Relaxed point defects in MgZn2BeO4 (I-42m)

Each is one defect in a periodic cell, named by the atoms that it adds and removes. Nearby atoms may have rearranged, and its site needn't be the most stable one. Unless it was free, the lattice is the bulk crystal's, which may come from another functional.

One O vacancy (Be10Mg10O39Zn20, charge +2), relaxed in r2SCAN:
79
Lattice="-4.3871 0 8.5902 -8.7742 4.3871 0 -6.5806 -6.5806 -4.2951" pbc="T T T"
O -7.814 -5.387 -3.324
O -9.744 -3.421 -3.325
Zn -6.766 -4.158 -2.358
Zn -12.926 -2.396 -2.366
Zn -10.922 0.025 -2.17
Zn -10.947 -4.425 -2.14
Zn -8.8 -2.165 -2.144
O -10.006 -1.217 -0.951
O -5.612 -1.236 -0.956
O -7.547 1.218 -0.963
O -11.877 1.285 -1.016
O -9.993 -5.614 -0.94
O -11.967 -3.16 -0.941
O -7.55 -3.199 -0.941
Mg -8.788 -4.402 0.024
Be -10.959 -2.186 0.004
Be -6.571 -2.19 0
Mg -8.764 0 -0.001
Mg -4.398 -0.014 0.011
Be -10.922 2.236 -0.016
Be -6.583 2.161 -0.023
Mg -12.913 0.247 0.181
Be -15.627 -2.471 0.282
O -5.606 -3.181 0.942
O -11.95 -1.222 0.94
O -7.541 -1.234 0.941
O -10.002 1.222 0.945
O -14.409 -3.167 0.966
O -10.004 -3.16 0.951
O -16.321 -1.252 0.961
O -3.167 -1.242 0.958
O -5.615 1.231 0.959
O -7.586 3.16 0.954
Zn -10.974 -4.385 2.143
Zn -8.752 -2.206 2.134
Zn -6.594 0.001 2.145
Zn -17.609 -2.214 2.193
Zn -13.145 -2.196 2.153
Zn -4.408 -2.157 2.189
Zn -15.342 -0.003 2.156
Zn -10.915 -0.012 2.162
Zn -2.223 -0.02 2.161
Zn -8.788 2.166 2.155
O -7.795 -3.427 3.338
O -14.116 -0.974 3.321
O -9.711 -0.973 3.327
O -12.195 0.944 3.296
O -7.805 0.982 3.34
O -9.75 -5.346 3.356
O -16.576 -3.409 3.356
O -12.19 -3.421 3.358
O -5.369 -0.954 3.35
O -9.751 3.407 3.371
Mg -10.952 -2.155 4.247
Mg -10.973 -6.571 4.291
Be -13.188 -4.39 4.281
Be -8.764 -4.387 4.274
Mg -15.304 -2.194 4.254
Mg -6.583 -2.187 4.298
Be -13.155 -0.007 4.278
Be -8.759 0.006 4.291
Be -4.395 0.004 4.308
Mg -11.018 2.142 4.295
Mg -6.594 2.175 4.311
O -9.731 -3.409 5.246
O -16.558 -0.968 5.249
O -12.185 -0.985 5.242
O -7.796 -0.954 5.24
O -14.11 0.975 5.219
O -9.75 0.973 5.241
O -12.184 3.411 5.243
O -5.357 0.977 5.254
Zn -8.764 -2.151 6.426
Zn -10.97 -0.011 6.438
Zn -6.573 -0.005 6.443
Zn -13.165 2.189 6.439
Zn -8.799 2.128 6.49
O -5.584 -1.201 7.635
O -7.552 1.207 7.652

One O vacancy (Be10Mg10O39Zn20, charge +1, atomic moments summing to 0.5 μB), relaxed in r2SCAN:
79
Lattice="-4.3871 0 8.5902 -8.7742 4.3871 0 -6.5806 -6.5806 -4.2951" pbc="T T T"
O -7.779 -5.354 -3.299
O -9.742 -3.423 -3.32
Zn -6.501 -4.402 -2.17
Zn -13.176 -2.113 -2.176
Zn -10.929 0.01 -2.167
Zn -10.995 -4.372 -2.138
Zn -8.748 -2.21 -2.14
O -10.01 -5.597 -0.957
O -7.501 -3.227 -0.973
O -12.003 -3.116 -0.975
O -9.989 -1.23 -0.966
O -5.594 -1.233 -0.951
O -11.885 1.266 -0.992
O -7.547 1.234 -0.946
Mg -8.774 -4.395 -0.009
Be -10.974 -2.185 -0.02
Be -6.561 -2.213 -0.014
Mg -8.764 -0.006 -0.007
Mg -4.386 -0.007 0.021
Mg -13.048 0.098 0.006
Be -10.933 2.219 -0.007
Be -6.579 2.195 0.009
Be -15.605 -2.449 0.245
O -10.01 -3.167 0.925
O -5.592 -3.204 0.929
O -7.545 -1.252 0.929
O -11.958 -1.218 0.931
O -9.985 1.224 0.948
O -14.409 -3.168 0.963
O -16.323 -1.249 0.952
O -3.152 -1.228 0.962
O -5.618 1.226 0.96
O -7.551 3.199 0.981
Zn -10.98 -4.385 2.13
Zn -8.782 -2.203 2.128
Zn -4.391 -2.196 2.142
Zn -10.947 -0.004 2.136
Zn -6.596 -0.015 2.133
Zn -8.769 2.187 2.142
Zn -17.599 -2.208 2.183
Zn -13.148 -2.188 2.158
Zn -15.332 -0.011 2.155
Zn -2.214 0.01 2.155
O -9.748 -5.338 3.338
O -16.576 -3.408 3.347
O -12.189 -3.419 3.345
O -7.79 -3.415 3.311
O -14.13 -0.987 3.344
O -9.741 -0.976 3.328
O -5.357 -0.973 3.323
O -12.2 0.942 3.312
O -7.811 0.972 3.329
O -9.767 3.395 3.37
Mg -10.965 -6.56 4.302
Be -13.156 -4.382 4.313
Be -8.757 -4.37 4.268
Mg -15.339 -2.204 4.304
Mg -10.966 -2.184 4.289
Mg -6.578 -2.189 4.285
Be -13.16 -0.01 4.292
Be -8.771 0 4.286
Be -4.398 0.004 4.284
Mg -11.017 2.14 4.3
Mg -6.596 2.19 4.281
O -9.723 -3.402 5.23
O -7.794 -0.959 5.235
O -16.558 -0.949 5.23
O -14.114 0.983 5.231
O -5.369 0.979 5.234
O -12.191 3.417 5.239
O -12.183 -0.973 5.258
O -9.746 0.972 5.254
Zn -8.758 -2.171 6.423
Zn -6.573 -0.003 6.44
Zn -13.161 2.197 6.447
Zn -10.968 -0.007 6.46
Zn -8.781 2.138 6.499
O -5.585 -1.198 7.641
O -7.534 1.208 7.663

One Mg vacancy (Be10Mg9O40Zn20, charge -2), loosely relaxed in r2SCAN:
79
Lattice="-4.3871 0 8.5902 -8.7742 4.3871 0 -6.5806 -6.5806 -4.2951" pbc="T T T"
O -9.819 -3.337 -3.362
O -7.962 -5.206 -3.273
Zn -10.958 -4.385 -2.154
Zn -6.581 -4.444 -2.239
Zn -13.21 -2.186 -2.236
Zn -8.773 -2.219 -2.148
Zn -10.947 0.017 -2.132
O -9.993 -5.621 -0.958
O -7.542 -3.172 -0.956
O -11.933 -3.145 -0.967
O -14.406 -1.242 -0.978
O -5.598 -1.235 -0.961
O -7.516 1.181 -0.95
O -9.981 -1.22 -0.945
O -12.008 1.147 -0.934
Mg -8.771 -4.409 -0.003
Be -15.377 -2.201 -0.02
Be -10.966 -2.202 -0.005
Be -6.582 -2.206 -0.013
Mg -13.212 -0.048 0.001
Mg -8.762 -0.001 0.006
Mg -4.338 -0.034 -0.026
Be -10.995 2.148 -0.019
Be -6.536 2.157 0.019
O -14.39 -3.174 0.926
O -9.995 -3.161 0.946
O -5.531 1.148 0.943
O -5.621 -3.178 0.954
O -3.179 -1.266 0.962
O -16.321 -1.241 0.958
O -11.954 -1.231 0.957
O -7.546 -1.228 0.952
O -10.012 1.185 0.951
O -7.396 3.011 1.024
Zn -13.189 -2.203 2.137
Zn -10.974 -0.009 2.149
Zn -6.579 0.011 2.144
Zn -2.142 0.001 2.065
Zn -8.781 2.257 2.058
Zn -10.97 -4.429 2.204
Zn -17.619 -2.191 2.223
Zn -8.766 -2.219 2.152
Zn -4.412 -2.198 2.15
Zn -15.398 0.013 2.157
O -9.58 -5.174 3.243
O -16.565 -3.437 3.321
O -12.216 -3.391 3.329
O -14.144 -0.959 3.329
O -9.751 -0.983 3.339
O -5.349 -0.959 3.349
O -12.197 0.967 3.342
O -7.823 0.969 3.322
O -9.763 3.403 3.328
O -7.712 -3.314 3.384
Be -13.2 -4.352 4.306
Be -8.742 -4.334 4.281
Mg -15.407 -2.157 4.268
Mg -10.97 -2.212 4.285
Be -13.167 0.001 4.306
Be -8.767 0.004 4.285
Be -4.375 0.019 4.294
Mg -10.988 2.21 4.288
Mg -6.585 2.2 4.251
Mg -6.525 -2.134 4.385
O -9.731 -3.384 5.247
O -12.184 -0.988 5.239
O -9.767 0.975 5.222
O -5.363 0.993 5.235
O -16.561 -0.924 5.254
O -7.806 -0.924 5.273
O -14.088 0.971 5.276
O -12.198 3.418 5.258
Zn -8.741 -2.195 6.437
Zn -10.957 -0.016 6.429
Zn -8.781 2.183 6.415
Zn -6.497 0.028 6.524
Zn -13.132 2.253 6.55
O -5.767 -1.378 7.549
O -7.57 1.248 7.621

One Mg vacancy (Be10Mg9O40Zn20, charge -1, atomic moments summing to 0.9 μB), relaxed in r2SCAN:
79
Lattice="-4.3871 0 8.5902 -8.7742 4.3871 0 -6.5806 -6.5806 -4.2951" pbc="T T T"
O -9.794 -3.363 -3.356
O -7.947 -5.221 -3.278
Zn -10.962 -4.385 -2.151
Zn -6.58 -4.429 -2.216
Zn -13.204 -2.187 -2.215
Zn -8.772 -2.204 -2.149
Zn -10.949 0.006 -2.135
O -9.989 -5.62 -0.966
O -11.939 -3.15 -0.969
O -7.544 -3.176 -0.963
O -14.405 -1.239 -0.975
O -5.602 -1.232 -0.962
O -7.526 1.196 -0.953
O -9.984 -1.223 -0.946
O -11.988 1.167 -0.944
Mg -8.771 -4.403 -0.004
Be -15.373 -2.2 -0.012
Be -10.969 -2.199 -0.005
Be -6.579 -2.205 -0.014
Mg -13.199 -0.036 -0.002
Mg -8.765 -0.001 0.004
Mg -4.351 -0.027 -0.023
Be -10.994 2.153 -0.003
Be -6.542 2.159 0.002
O -14.388 -3.168 0.934
O -9.997 -3.166 0.948
O -7.547 -1.23 0.949
O -5.55 1.168 0.946
O -5.617 -3.176 0.951
O -3.172 -1.253 0.959
O -16.329 -1.238 0.963
O -11.948 -1.227 0.953
O -10.009 1.195 0.952
O -7.41 3.018 1.029
Zn -13.181 -2.191 2.138
Zn -8.771 -2.207 2.149
Zn -4.404 -2.2 2.146
Zn -6.578 0.005 2.143
Zn -2.152 -0.006 2.085
Zn -8.788 2.234 2.085
Zn -10.967 -4.419 2.189
Zn -17.605 -2.194 2.203
Zn -15.382 0.01 2.152
Zn -10.973 -0.008 2.152
O -9.6 -5.2 3.258
O -16.57 -3.43 3.327
O -12.207 -3.398 3.325
O -14.143 -0.958 3.337
O -9.747 -0.98 3.341
O -5.349 -0.963 3.343
O -12.195 0.97 3.342
O -7.815 0.973 3.323
O -9.758 3.407 3.329
O -7.743 -3.346 3.37
Be -13.196 -4.354 4.282
Be -8.746 -4.344 4.301
Mg -15.391 -2.167 4.276
Mg -10.971 -2.204 4.286
Be -13.165 0.006 4.305
Be -8.768 0.006 4.287
Be -4.377 0.012 4.29
Mg -10.983 2.205 4.291
Mg -6.584 2.199 4.267
Mg -6.539 -2.151 4.354
O -12.187 -0.981 5.24
O -9.759 0.974 5.228
O -5.355 0.988 5.237
O -9.738 -3.394 5.25
O -16.567 -0.941 5.258
O -7.8 -0.936 5.266
O -14.099 0.979 5.276
O -12.197 3.419 5.258
Zn -8.751 -2.194 6.437
Zn -10.961 -0.012 6.429
Zn -8.781 2.188 6.417
Zn -6.516 0.025 6.496
Zn -13.138 2.247 6.528
O -5.754 -1.357 7.557
O -7.564 1.239 7.619

One Zn vacancy (Be10Mg10O40Zn19, charge -2), relaxed in r2SCAN:
79
Lattice="-4.3871 0 8.5902 -8.7742 4.3871 0 -6.5806 -6.5806 -4.2951" pbc="T T T"
Mg -6.571 -6.485 -4.225
O -7.895 -5.371 -3.433
O -9.77 -3.406 -3.363
Zn -10.948 -4.38 -2.137
Zn -8.72 -2.277 -2.14
Zn -13.211 -2.124 -2.136
Zn -10.983 -0.01 -2.147
O -11.939 -3.173 -0.963
O -10.001 -1.225 -0.975
O -11.929 1.24 -0.956
O -9.986 -5.613 -0.94
O -7.579 -3.058 -0.862
O -14.353 -1.322 -0.87
O -5.586 -1.189 -0.931
O -7.554 1.207 -0.947
Mg -8.691 -4.381 -0.059
Mg -13.237 0.012 -0.09
Mg -13.168 -4.373 0.004
Be -15.329 -2.199 -0.013
Be -10.969 -2.192 -0.025
Be -6.602 -2.184 -0.003
Mg -8.778 -0.029 -0.002
Mg -4.361 0.002 0.026
Be -10.963 2.201 0.011
Be -6.589 2.198 0.01
O -9.993 -3.173 0.934
O -11.949 -1.199 0.92
O -14.398 -3.208 0.991
O -5.591 -3.14 0.957
O -16.325 -1.246 0.961
O -7.549 -1.178 1.007
O -3.144 -1.222 0.98
O -9.992 1.206 0.955
O -5.603 1.228 0.966
O -7.553 3.168 0.951
Zn -10.961 -4.383 2.134
Zn -17.557 -2.187 2.14
Zn -13.159 -2.179 2.111
Zn -8.784 -2.21 2.15
Zn -4.378 -2.191 2.141
Zn -15.327 -0.007 2.101
Zn -10.982 -0.022 2.146
Zn -2.106 0.078 2.139
Zn -8.782 2.204 2.142
Zn -6.572 0.017 2.174
O -9.731 -5.351 3.315
O -16.598 -3.421 3.341
O -12.21 -3.415 3.298
O -7.747 -3.423 3.29
O -14.129 -0.973 3.331
O -9.77 -0.988 3.347
O -12.198 0.965 3.344
O -5.352 -0.975 3.354
O -7.815 0.981 3.353
O -9.763 3.386 3.352
Be -13.165 -4.41 4.288
Be -8.765 -4.355 4.296
Mg -15.356 -2.197 4.274
Mg -6.595 -2.196 4.3
Be -13.162 -0.015 4.296
Be -8.79 -0.016 4.299
Be -4.38 0.004 4.296
Mg -10.986 2.188 4.289
Mg -10.976 -2.286 4.351
O -9.638 -3.378 5.156
O -16.556 -0.984 5.226
O -12.197 -0.985 5.24
O -9.781 0.956 5.238
O -5.363 0.968 5.242
O -7.801 -0.96 5.254
O -14.131 0.975 5.253
O -12.199 3.402 5.254
Zn -8.842 -2.241 6.432
Zn -10.978 -0.035 6.447
Zn -8.813 2.172 6.438
Zn -6.578 -0.006 6.46
Zn -13.168 2.198 6.469
O -7.596 1.216 7.602
O -5.584 -1.204 7.661

One Be vacancy (Be9Mg10O40Zn20, charge -2), relaxed in r2SCAN:
79
Lattice="-4.3871 0 8.5902 -8.7742 4.3871 0 -6.5806 -6.5806 -4.2951" pbc="T T T"
Mg -15.366 -2.188 -4.215
O -9.771 -3.402 -3.37
O -7.837 -5.338 -3.317
Zn -10.977 -4.384 -2.177
Zn -6.577 -4.37 -2.153
Zn -13.148 -2.197 -2.172
Zn -8.792 -2.205 -2.173
Zn -10.998 -0.025 -2.166
O -14.165 -1.012 -1.157
O -10.029 -5.606 -0.974
O -11.917 -3.171 -0.97
O -7.578 -3.144 -0.964
O -10.005 -1.233 -0.975
O -5.618 -1.237 -0.959
O -11.909 1.24 -0.978
O -7.558 1.189 -0.954
Mg -8.807 -4.377 -0.014
Be -10.983 -2.184 0
Be -6.587 -2.21 -0.004
Mg -13.141 0.024 0.011
Mg -8.782 -0.033 -0.02
Mg -4.399 -0.025 -0.003
Be -10.957 2.192 -0.012
Be -6.585 2.171 -0.005
O -7.564 -1.238 0.946
O -3.194 -1.249 0.908
O -9.983 1.19 0.895
O -5.617 1.188 0.949
O -7.533 3.13 0.939
O -10.031 -3.144 0.962
O -5.6 -3.14 0.962
O -11.911 -1.191 0.967
O -14.174 -3.373 1.143
O -16.553 -1.014 1.158
Zn -13.144 -2.188 2.143
Zn -6.584 -0.036 2.143
Zn -2.209 -0.017 2.149
Zn -8.76 2.175 2.148
Zn -10.971 -4.394 2.171
Zn -17.585 -2.183 2.181
Zn -8.778 -2.22 2.153
Zn -4.354 -2.203 2.157
Zn -15.357 0.01 2.152
Zn -10.948 0.049 2.152
O -9.943 3.201 3.151
O -16.602 -3.459 3.34
O -14.109 -0.951 3.346
O -9.736 -0.956 3.333
O -5.349 -0.986 3.341
O -7.779 0.938 3.336
O -9.795 -5.35 3.417
O -12.163 -3.413 3.391
O -7.794 -3.358 3.386
O -12.196 0.956 3.366
Mg -15.356 -2.201 4.211
Be -13.161 -4.387 4.301
Be -8.773 -4.365 4.296
Mg -10.962 -2.168 4.286
Mg -6.564 -2.178 4.326
Be -13.167 -0.002 4.302
Be -8.758 -0.001 4.299
Be -4.376 -0.008 4.297
Mg -10.97 2.184 4.332
Mg -6.553 2.179 4.276
O -9.738 -3.358 5.218
O -16.537 -0.977 5.174
O -5.328 0.953 5.25
O -12.193 -0.972 5.254
O -7.782 -0.952 5.275
O -9.746 0.936 5.26
O -14.126 0.974 5.27
O -12.212 3.398 5.265
Zn -8.767 -2.204 6.441
Zn -10.967 -0.015 6.442
Zn -8.766 2.178 6.442
Zn -6.566 0.045 6.466
Zn -13.167 2.199 6.475
O -5.594 -1.197 7.656
O -7.556 1.189 7.694

One Be vacancy (Be9Mg10O40Zn20, charge -1, atomic moments summing to 0.9 μB), relaxed in r2SCAN:
79
Lattice="-4.3871 0 8.5902 -8.7742 4.3871 0 -6.5806 -6.5806 -4.2951" pbc="T T T"
Mg -15.371 -2.195 -4.231
O -9.762 -3.404 -3.361
O -7.833 -5.342 -3.323
Zn -10.974 -4.385 -2.175
Zn -6.587 -4.365 -2.164
Zn -13.132 -2.209 -2.181
Zn -8.786 -2.196 -2.167
Zn -10.984 -0.015 -2.159
O -14.176 -1.03 -1.155
O -10.022 -5.606 -0.971
O -11.921 -3.169 -0.968
O -7.57 -3.154 -0.965
O -10.003 -1.231 -0.966
O -5.618 -1.237 -0.958
O -11.914 1.235 -0.969
O -7.554 1.2 -0.955
Mg -8.813 -4.367 -0.025
Be -10.979 -2.185 0.002
Be -6.586 -2.21 -0.002
Mg -13.132 0.028 0.022
Mg -8.776 -0.025 -0.014
Mg -4.402 -0.019 -0.008
Be -10.957 2.194 -0.01
Be -6.583 2.175 -0.004
O -7.562 -1.24 0.947
O -3.192 -1.243 0.915
O -9.987 1.199 0.913
O -7.537 3.138 0.944
O -10.027 -3.151 0.963
O -5.603 -3.151 0.962
O -11.919 -1.201 0.968
O -5.615 1.197 0.95
O -14.19 -3.348 1.134
O -16.533 -1.027 1.156
Zn -6.584 -0.03 2.14
Zn -2.224 -0.01 2.138
Zn -8.759 2.169 2.142
Zn -10.975 -4.393 2.165
Zn -17.589 -2.192 2.187
Zn -13.134 -2.187 2.157
Zn -8.783 -2.21 2.152
Zn -4.366 -2.199 2.158
Zn -15.348 0.024 2.164
Zn -10.951 0.033 2.156
O -9.93 3.224 3.156
O -16.595 -3.447 3.338
O -14.115 -0.954 3.341
O -9.737 -0.961 3.339
O -5.353 -0.981 3.342
O -7.785 0.948 3.335
O -9.787 -5.357 3.401
O -12.165 -3.413 3.383
O -7.804 -3.381 3.375
O -12.197 0.957 3.357
Mg -15.35 -2.203 4.231
Be -13.163 -4.384 4.301
Be -8.774 -4.382 4.298
Mg -10.958 -2.172 4.296
Mg -6.57 -2.181 4.318
Be -13.167 0 4.3
Be -8.762 0.001 4.298
Be -4.377 -0.008 4.296
Mg -10.98 2.177 4.33
Mg -6.549 2.171 4.271
O -9.733 -3.382 5.229
O -16.543 -0.979 5.194
O -12.191 -0.97 5.25
O -7.789 -0.958 5.266
O -9.745 0.948 5.258
O -14.129 0.975 5.263
O -5.331 0.954 5.251
O -12.203 3.405 5.267
Zn -8.764 -2.197 6.445
Zn -10.967 -0.012 6.442
Zn -8.773 2.173 6.447
Zn -6.571 0.029 6.455
Zn -13.166 2.195 6.467
O -5.6 -1.203 7.65
O -7.553 1.199 7.675

One interstitial O atom (Be10Mg10O41Zn20, charge -2), loosely relaxed in r2SCAN:
81
Lattice="-4.3871 0 8.5902 -8.7742 4.3871 0 -6.5806 -6.5806 -4.2951" pbc="T T T"
O -7.759 -5.331 -3.35
O -9.757 -3.449 -3.393
Zn -10.951 -4.456 -2.208
Zn -8.821 -2.262 -2.156
Zn -6.541 -4.381 -2.144
Zn -13.136 -2.181 -2.147
Zn -11.003 -0.037 -2.126
O -11.988 1.214 -1.098
O -9.966 -5.612 -0.986
O -11.903 -3.227 -1.043
O -7.588 -3.194 -1.004
O -10.001 -1.267 -0.974
O -5.653 -1.22 -0.996
O -7.495 1.238 -1.038
O -14.35 -1.213 -0.947
Mg -8.765 0.026 -0.114
Mg -4.406 0.006 -0.078
Mg -13.148 -4.365 -0.041
Mg -8.718 -4.445 -0.018
Be -10.939 -2.289 -0.024
Be -15.321 -2.193 -0.011
Be -6.655 -2.193 -0.028
Be -6.574 2.194 -0.04
Mg -13.157 0.012 0.09
Be -11.303 1.871 0.351
O -14.368 -3.168 0.929
O -9.922 -3.242 0.924
O -5.85 -3.141 0.935
O -11.902 -1.482 0.918
O -7.611 -1.177 0.899
O -3.159 -1.046 0.882
O -5.626 1.198 0.909
O -9.82 1.252 0.866
O -7.497 3.19 0.928
O -16.295 -1.262 0.963
O -12.162 0.981 1.306
Zn -10.96 -4.398 2.122
Zn -8.759 -2.197 2.108
Zn -6.593 -0.031 2.113
Zn -2.163 -0.009 2.102
Zn -8.742 2.19 2.096
Zn -17.554 -2.179 2.165
Zn -13.147 -2.196 2.157
Zn -15.348 -0.003 2.171
Zn -10.969 -0.048 2.236
Zn -4.415 -2.226 2.265
O -9.725 -5.329 3.335
O -16.555 -3.409 3.32
O -12.174 -3.441 3.334
O -7.777 0.977 3.32
O -9.689 3.436 3.309
O -7.802 -3.396 3.355
O -14.116 -0.978 3.354
O -9.727 -0.996 3.353
O -5.377 -0.97 3.359
O -12.137 0.984 3.762
Be -13.14 -4.409 4.272
Be -8.767 -4.372 4.285
Mg -19.721 -2.188 4.279
Mg -15.347 -2.196 4.283
Mg -10.973 -2.217 4.288
Mg -6.576 -2.21 4.345
Be -8.739 0.012 4.279
Be -4.363 0.028 4.277
Mg -10.885 2.256 4.335
Be -13.142 -0.008 4.403
O -9.744 -3.416 5.225
O -16.578 -0.987 5.211
O -7.8 -0.953 5.221
O -9.67 0.984 5.246
O -5.344 1.018 5.181
O -12.143 3.487 5.21
O -12.201 -1.073 5.295
O -14.178 0.925 5.301
Zn -8.792 -2.165 6.415
Zn -10.961 0.003 6.352
Zn -6.556 0.014 6.407
Zn -13.135 2.21 6.37
Zn -8.737 2.217 6.433
O -5.441 -1.07 7.452
O -7.537 1.24 7.598

One interstitial O atom (Be10Mg10O41Zn20, charge -1, atomic moments summing to 0.9 μB), loosely relaxed in r2SCAN:
81
Lattice="-4.3871 0 8.5902 -8.7742 4.3871 0 -6.5806 -6.5806 -4.2951" pbc="T T T"
O -9.759 -3.453 -3.368
O -7.777 -5.339 -3.348
Zn -10.964 -4.44 -2.17
Zn -8.788 -2.259 -2.162
Zn -10.969 -0.074 -2.182
Zn -6.546 -4.386 -2.149
Zn -13.145 -2.199 -2.145
O -11.953 1.224 -1.199
O -11.918 -3.209 -0.989
O -7.565 -3.193 -0.974
O -9.988 -1.271 -0.975
O -5.643 -1.222 -0.991
O -7.511 1.229 -1.017
O -9.988 -5.614 -0.941
O -14.347 -1.208 -0.945
Mg -8.723 -0.031 -0.095
Mg -4.444 0.048 -0.074
Mg -13.142 -4.391 -0.003
Mg -8.739 -4.424 0.002
Be -10.939 -2.256 -0.01
Be -15.324 -2.185 -0.008
Be -6.612 -2.2 -0.017
Mg -13.108 0.037 0.018
Mg -0.016 -0.017 -0.011
Be -6.586 2.197 -0.024
Be -11.142 2.029 0.127
O -14.362 -3.16 0.931
O -9.951 -3.218 0.945
O -5.734 -3.144 0.947
O -11.885 -1.372 0.943
O -7.571 -1.221 0.93
O -3.211 -1.013 0.917
O -9.788 1.188 0.909
O -5.642 1.22 0.941
O -7.529 3.184 0.932
O -16.303 -1.25 0.964
O -12.04 1.109 1.16
Zn -10.97 -4.4 2.133
Zn -13.147 -2.186 2.144
Zn -8.767 -2.201 2.134
Zn -6.59 -0.029 2.133
Zn -2.174 0.024 2.138
Zn -8.732 2.198 2.138
Zn -17.545 -2.192 2.166
Zn -4.385 -2.201 2.202
Zn -15.337 -0.007 2.156
Zn -10.95 -0.005 2.19
O -9.754 -5.366 3.333
O -16.558 -3.426 3.324
O -12.191 -3.434 3.328
O -7.805 -3.422 3.343
O -14.114 -0.977 3.348
O -9.743 -0.974 3.339
O -5.36 -0.993 3.348
O -7.773 0.976 3.337
O -9.716 3.432 3.326
O -12.146 0.972 3.603
Be -13.154 -4.405 4.276
Be -8.781 -4.399 4.277
Mg -15.342 -2.211 4.275
Mg -10.982 -2.209 4.27
Mg -6.58 -2.224 4.326
Be -8.744 0.016 4.28
Be -4.379 0 4.305
Mg -10.925 2.241 4.343
Be -13.139 -0.003 4.361
O -9.761 -3.426 5.202
O -16.587 -1.012 5.202
O -7.795 -0.952 5.208
O -9.692 0.985 5.241
O -5.361 0.965 5.239
O -12.195 -1.041 5.276
O -14.141 0.939 5.274
O -12.185 3.443 5.262
Zn -8.817 -2.157 6.37
Zn -10.961 0.006 6.366
Zn -13.188 2.203 6.441
Zn -8.738 2.217 6.424
Zn -6.569 -0.039 6.454
O -5.603 -1.22 7.629
O -7.543 1.234 7.601

One interstitial Mg atom (Be10Mg11O40Zn20, charge +2), loosely relaxed in r2SCAN:
81
Lattice="-4.3871 0 8.5902 -8.7742 4.3871 0 -6.5806 -6.5806 -4.2951" pbc="T T T"
O -7.822 -5.365 -3.361
O -9.737 -3.404 -3.327
Zn -10.983 -4.374 -2.154
Zn -6.652 -4.395 -2.168
Zn -13.161 -2.256 -2.191
Zn -10.908 -0.011 -2.155
Zn -8.78 -2.218 -2.099
O -10.022 -5.613 -0.978
O -14.438 -1.284 -1.035
O -7.52 1.21 -0.977
O -11.882 1.27 -1.031
O -7.542 -3.184 -0.911
O -11.947 -3.146 -0.935
O -5.587 -1.252 -0.915
O -10 -1.22 -0.915
Mg -13.169 0.001 -0.393
Be -15.387 -2.218 -0.057
Be -10.934 2.217 -0.06
Mg -8.837 -4.384 -0.022
Be -10.983 -2.184 0.003
Be -6.564 -2.218 0.006
Mg -8.707 -0.018 -0.029
Mg -4.373 0.047 -0.039
Be -6.573 2.186 -0.021
O -14.423 -3.208 0.89
O -16.382 -1.251 0.904
O -3.13 -1.185 0.892
O -9.946 1.236 0.882
O -5.606 1.226 0.947
O -7.547 3.152 0.909
O -5.511 -3.275 0.999
O -10.027 -3.135 0.977
O -7.517 -1.268 0.971
O -12.041 -1.135 0.988
Zn -13.186 -2.519 2.129
Zn -17.584 -2.236 2.149
Zn -4.364 -1.902 2.124
Mg -13.163 -0.018 2.059
Zn -10.667 0.021 2.129
Zn -6.597 0.023 2.128
Zn -2.181 0.023 2.147
Zn -8.759 2.227 2.119
Zn -10.934 -4.417 2.16
Zn -8.767 -2.206 2.154
Zn -15.656 -0.037 2.152
O -16.571 -3.413 3.331
O -14.144 -0.999 3.304
O -12.168 0.966 3.288
O -7.835 0.965 3.306
O -9.774 3.388 3.314
O -9.709 -5.352 3.359
O -12.145 -3.441 3.385
O -7.815 -3.385 3.413
O -9.723 -1.014 3.385
O -5.392 -0.938 3.365
Mg -6.589 2.155 4.245
Mg -10.96 -6.565 4.294
Be -13.172 -4.396 4.314
Mg -15.366 -2.213 4.309
Mg -10.953 -2.212 4.339
Mg -6.567 -2.171 4.338
Be -8.754 0.009 4.307
Be -4.392 0.027 4.308
Mg -10.971 2.194 4.299
Be -8.782 -4.389 4.356
Be -13.143 -0.017 4.467
O -9.765 0.949 5.234
O -5.349 1 5.246
O -12.207 3.41 5.227
O -9.738 -3.427 5.315
O -16.559 -0.97 5.283
O -12.188 -0.992 5.289
O -7.78 -0.926 5.251
O -14.098 0.974 5.252
Zn -8.755 -2.124 6.413
Zn -8.818 2.174 6.422
Zn -10.933 -0.026 6.466
Zn -6.558 0.037 6.451
Zn -13.138 2.208 6.465
O -5.583 -1.191 7.616
O -7.55 1.269 7.61
